Relaxed structures: Pm-3n Nb3Ge(110) on Pca21 ZrO2(110)

1 cell of Nb3Ge(110) on 1 of ZrO2(110), with [001] along [001]; the film is strained by +0.7% and −0.9% in the plane and +0.2% along its normal. The learned potential PET-MAD placed the film on the substrate, for up to three pairs of terminations. DFT then relaxed up to 6 Å on each side of the interface, with the rest of the substrate held and the rest of the film rigid, and the same atoms of each slab alone.

The interface (8 Ge, 24 Nb, 40 O and 20 Zr atoms), relaxed in r2SCAN+rVV10:
92
Lattice="5.0854 0 0 0 7.3101 0 0 0 44.8" pbc="T T F"
O 1.215 3.359 6.626
O 3.441 0.464 6.658
O 3.852 3.262 6.833
Zr 5.019 1.582 7.107
Zr 0.037 4.946 7.074
O 0.856 6.869 7.168
O 3.312 5.369 7.987
Zr 2.553 3.383 8.411
Zr 2.57 7.21 8.423
O 1.28 1.692 8.735
O 0.772 4.556 8.848
O 3.845 1.618 8.855
O 1.264 6.861 10.228
O 3.262 3.972 10.277
O 3.811 6.755 10.392
Zr 0.03 1.262 10.543
Zr 5.068 5.088 10.687
O 0.712 3.098 11.143
O 3.252 1.59 11.594
Zr 2.551 6.93 12.106
Zr 2.551 3.395 12.231
O 1.272 5.247 12.357
O 0.709 0.697 12.452
O 3.814 5.114 12.485
O 3.252 0.184 13.935
O 1.272 3.077 13.903
O 3.814 2.944 14.03
Zr 0.008 4.796 14.157
Zr 0.008 1.261 14.282
O 0.709 6.601 14.794
O 3.252 5.098 15.246
Zr 2.551 3.129 15.758
Zr 2.551 6.904 15.883
O 1.272 1.446 16.01
O 3.814 1.312 16.137
O 0.709 4.205 16.105
O 3.252 3.693 17.587
O 1.272 6.585 17.555
O 3.814 6.452 17.682
Zr 0.008 0.994 17.809
Zr 0.008 4.769 17.934
O 0.709 2.799 18.446
O 3.262 1.302 18.872
Zr 2.542 6.623 19.378
Zr 2.541 3.095 19.53
O 1.26 4.955 19.652
O 0.76 0.439 19.758
O 3.801 4.81 19.823
O 1.266 2.793 21.206
O 3.344 7.212 21.156
O 3.82 2.635 21.317
Zr 5.059 4.479 21.523
Zr 0.013 0.974 21.581
O 0.68 6.296 22.048
O 3.24 4.781 22.754
Zr 2.544 2.717 23.04
Zr 2.495 6.749 23.008
O 1.214 1.132 23.308
O 0.81 3.898 23.443
O 3.798 1.048 23.63
Nb 2.129 4.871 24.932
Nb 4.972 2.768 24.961
Nb 3.629 0.225 25.768
Nb 1.114 0.222 25.868
Nb 2.352 2.977 26.556
Nb 4.842 4.715 26.662
Ge 4.853 2.025 27.622
Ge 2.323 5.689 27.613
Nb 2.309 1.093 28.507
Nb 4.881 6.602 28.5
Nb 3.603 3.844 29.384
Nb 1.038 3.858 29.393
Nb 4.866 1.105 30.293
Nb 2.326 6.596 30.287
Ge 2.324 2.022 31.2
Ge 4.867 5.678 31.201
Nb 4.869 2.939 32.112
Nb 2.323 4.764 32.108
Nb 1.052 0.197 33.02
Nb 3.597 0.194 33.019
Nb 2.325 2.953 33.947
Nb 4.866 4.755 33.947
Ge 4.866 2.046 34.819
Ge 2.323 5.662 34.817
Nb 2.324 1.01 35.722
Nb 4.867 6.701 35.724
Nb 1.056 3.858 36.659
Nb 3.597 3.855 36.66
Nb 4.864 1.241 37.605
Nb 2.329 6.482 37.604
Ge 2.323 1.961 38.219
Ge 4.871 5.756 38.221

The strained slab of Pm-3n Nb3Ge(110) alone (8 Ge and 24 Nb atoms), relaxed in r2SCAN+rVV10:
32
Lattice="5.0854 0 0 0 7.3101 0 0 0 26.88" pbc="T T F"
Nb 4.854 2.717 6.837
Nb 2.311 5.035 6.836
Nb 1.04 0.219 7.737
Nb 3.583 0.223 7.737
Nb 2.311 3.007 8.341
Nb 4.853 4.744 8.341
Ge 4.853 2.064 9.479
Ge 2.311 5.686 9.477
Nb 2.31 1.131 10.329
Nb 4.853 6.621 10.329
Nb 1.039 3.876 11.227
Nb 3.582 3.875 11.227
Nb 4.852 1.13 12.127
Nb 2.312 6.621 12.12
Ge 2.311 2.047 13.034
Ge 4.853 5.703 13.034
Nb 4.855 2.964 13.945
Nb 2.309 4.789 13.942
Nb 1.038 0.222 14.853
Nb 3.583 0.219 14.852
Nb 2.311 2.978 15.781
Nb 4.852 4.78 15.781
Ge 4.852 2.071 16.652
Ge 2.309 5.687 16.651
Nb 2.311 1.035 17.556
Nb 4.853 6.726 17.558
Nb 1.042 3.883 18.493
Nb 3.584 3.88 18.493
Nb 4.85 1.266 19.439
Nb 2.315 6.506 19.438
Ge 2.31 1.986 20.053
Ge 4.858 5.781 20.054

The interface (8 Ge, 24 Nb, 40 O and 20 Zr atoms), relaxed in r2SCAN+rVV10:
92
Lattice="5.0854 0 0 0 7.3101 0 0 0 46.08" pbc="T T F"
O 2.822 5.507 6.816
Zr 2.353 3.627 7.583
O 3.853 1.583 7.686
O 1.371 1.667 7.704
Zr 2.623 7.285 7.747
O 0.573 4.38 7.847
O 1.244 6.842 9.204
Zr 0.017 1.344 9.321
O 3.165 4.057 9.286
O 3.82 6.774 9.379
Zr 0.008 5.056 9.642
O 0.665 3.089 10.165
O 3.212 1.618 10.53
Zr 2.52 6.98 11.118
Zr 2.534 3.383 11.248
O 0.701 0.701 11.425
O 1.275 5.254 11.355
O 3.812 5.104 11.471
O 3.252 0.184 12.92
O 1.272 3.077 12.887
O 3.814 2.944 13.015
Zr 0.008 4.796 13.141
Zr 0.008 1.261 13.266
O 0.709 6.601 13.778
O 3.252 5.098 14.23
Zr 2.551 3.129 14.743
Zr 2.551 6.904 14.868
O 1.272 1.446 14.994
O 3.814 1.312 15.122
O 0.709 4.205 15.089
O 1.272 6.585 16.539
O 3.252 3.693 16.572
O 3.814 6.452 16.667
Zr 0.008 0.994 16.793
Zr 0.008 4.769 16.918
O 0.709 2.799 17.431
O 3.252 1.297 17.883
Zr 2.551 6.637 18.395
Zr 2.551 3.102 18.52
O 1.272 4.954 18.646
O 0.709 0.403 18.741
O 3.814 4.821 18.774
O 1.273 2.789 20.187
O 3.243 7.201 20.228
O 3.804 2.651 20.316
Zr 0 4.492 20.448
Zr 5.077 0.964 20.548
O 0.689 6.301 21.049
O 3.25 4.805 21.58
Zr 2.532 2.852 22.054
Zr 2.513 6.608 22.197
O 1.292 1.151 22.262
O 0.642 3.821 22.395
O 3.806 1.048 22.457
O 1.147 6.206 23.703
Zr 0.053 0.585 23.974
O 3.095 3.431 23.954
O 3.726 6.265 24.002
Zr 4.948 4.49 24.185
O 0.508 2.469 24.861
Nb 2.149 3.486 25.794
Nb 3.437 6.374 26.062
Nb 0.066 1.539 26.818
Nb 2.665 1.334 27.22
Nb 1.234 5.798 27.463
Nb 3.961 4.255 27.695
Ge 1.419 3.257 28.704
Ge 3.932 6.836 28.766
Nb 1.358 0.408 29.538
Nb 3.965 2.303 29.562
Nb 0.092 5.006 30.44
Nb 2.636 5.017 30.47
Nb 3.921 0.459 31.355
Nb 1.376 2.277 31.362
Ge 3.919 3.195 32.269
Ge 1.376 6.85 32.27
Nb 1.378 4.111 33.18
Nb 3.918 5.937 33.177
Nb 0.106 1.366 34.087
Nb 2.647 1.37 34.088
Nb 3.92 4.126 35.016
Nb 1.376 5.928 35.016
Ge 1.375 3.218 35.887
Ge 3.918 6.835 35.886
Nb 1.376 0.563 36.793
Nb 3.919 2.183 36.791
Nb 0.107 5.027 37.728
Nb 2.651 5.03 37.727
Nb 3.924 0.344 38.673
Nb 1.374 2.413 38.674
Ge 3.918 3.133 39.288
Ge 1.381 6.929 39.289

The interface (8 Ge, 24 Nb, 40 O and 20 Zr atoms), relaxed in r2SCAN+rVV10:
92
Lattice="5.0854 0 0 0 7.3101 0 0 0 46.08" pbc="T T F"
O 3.441 0.464 6.904
O 1.215 3.359 6.872
O 3.852 3.262 7.079
Zr 0.037 4.946 7.321
Zr 5.019 1.582 7.353
O 0.856 6.869 7.414
O 3.312 5.369 8.234
Zr 2.553 3.383 8.657
Zr 2.57 7.21 8.67
O 1.28 1.692 8.982
O 3.845 1.618 9.102
O 0.772 4.556 9.094
O 3.262 3.972 10.523
O 1.264 6.861 10.475
O 3.811 6.755 10.638
Zr 0.03 1.262 10.789
Zr 5.068 5.088 10.933
O 0.712 3.098 11.389
O 3.252 1.59 11.84
Zr 2.551 6.93 12.352
Zr 2.551 3.395 12.477
O 1.272 5.247 12.604
O 0.709 0.697 12.699
O 3.814 5.114 12.732
O 1.272 3.077 14.149
O 3.252 0.184 14.182
O 3.814 2.944 14.277
Zr 0.008 4.796 14.403
Zr 0.008 1.261 14.528
O 0.709 6.601 15.04
O 3.252 5.098 15.492
Zr 2.551 3.129 16.005
Zr 2.551 6.904 16.129
O 1.272 1.446 16.256
O 3.814 1.312 16.384
O 0.709 4.205 16.351
O 3.252 3.693 17.834
O 1.272 6.585 17.801
O 3.814 6.452 17.929
Zr 0.008 0.994 18.055
Zr 0.008 4.769 18.18
O 0.709 2.799 18.692
O 3.251 1.285 19.153
Zr 2.551 6.63 19.662
Zr 2.538 3.115 19.762
O 1.264 4.976 19.891
O 0.716 0.396 20.028
O 3.811 4.828 20.034
O 1.219 2.839 21.396
O 3.781 2.623 21.514
O 3.255 7.156 21.545
Zr 5.036 0.952 21.82
Zr 5.023 4.501 21.751
O 0.67 6.238 22.439
O 3.204 4.808 22.778
Zr 2.449 2.801 23.165
O 1.287 1.097 23.299
Zr 2.436 6.682 23.449
O 0.654 3.747 23.699
O 3.703 1.16 23.842
Ge 3.4 4.46 25.407
Nb 0.912 3.856 25.706
Nb 3.581 1.513 25.88
Nb 4.838 6.244 26.856
Nb 2.288 6.337 26.855
Nb 1.05 1.714 27.526
Nb 3.594 3.391 27.757
Ge 1.024 4.388 28.599
Ge 3.571 0.759 28.658
Nb 3.556 5.343 29.486
Nb 1.021 7.167 29.501
Nb 2.291 2.57 30.412
Nb 4.832 2.57 30.405
Nb 1.02 5.313 31.311
Nb 3.566 7.132 31.305
Ge 1.021 0.74 32.219
Ge 3.564 4.396 32.218
Nb 3.563 1.654 33.126
Nb 1.023 3.479 33.13
Nb 2.292 6.218 34.014
Nb 4.836 6.22 34.013
Nb 1.02 1.68 34.961
Nb 3.564 3.499 34.98
Ge 3.563 0.732 35.788
Ge 1.021 4.386 35.788
Nb 1.021 7.041 36.708
Nb 3.565 5.383 36.892
Nb 2.282 2.533 37.595
Nb 4.842 2.547 37.598
Nb 3.564 0.074 38.543
Nb 1.022 5.251 38.461
Ge 1.021 0.658 39.214

The strained slab of Pm-3n Nb3Ge(110) alone (8 Ge and 24 Nb atoms), relaxed in r2SCAN+rVV10:
32
Lattice="5.0854 0 0 0 7.3101 0 0 0 28" pbc="T T F"
Ge 3.472 4.49 6.963
Nb 0.929 3.878 7.668
Nb 3.469 1.727 7.769
Nb 2.199 6.322 8.626
Nb 4.742 6.32 8.629
Nb 0.928 1.807 9.312
Nb 3.471 3.492 9.48
Ge 3.471 0.826 10.422
Ge 0.928 4.474 10.397
Nb 3.47 5.413 11.284
Nb 0.929 7.234 11.268
Nb 2.191 2.647 12.184
Nb 4.75 2.648 12.185
Nb 0.927 5.389 13.088
Nb 3.472 7.207 13.082
Ge 0.927 0.815 13.996
Ge 3.47 4.471 13.995
Nb 3.469 1.729 14.904
Nb 0.929 3.555 14.907
Nb 2.198 6.293 15.791
Nb 4.742 6.296 15.791
Nb 0.926 1.755 16.738
Nb 3.471 3.575 16.758
Ge 3.469 0.807 17.565
Ge 0.927 4.461 17.565
Nb 0.928 7.116 18.486
Nb 3.471 5.458 18.669
Nb 2.188 2.608 19.372
Nb 4.748 2.623 19.375
Nb 0.928 5.326 20.239
Nb 3.47 0.149 20.32
Ge 0.927 0.733 20.991
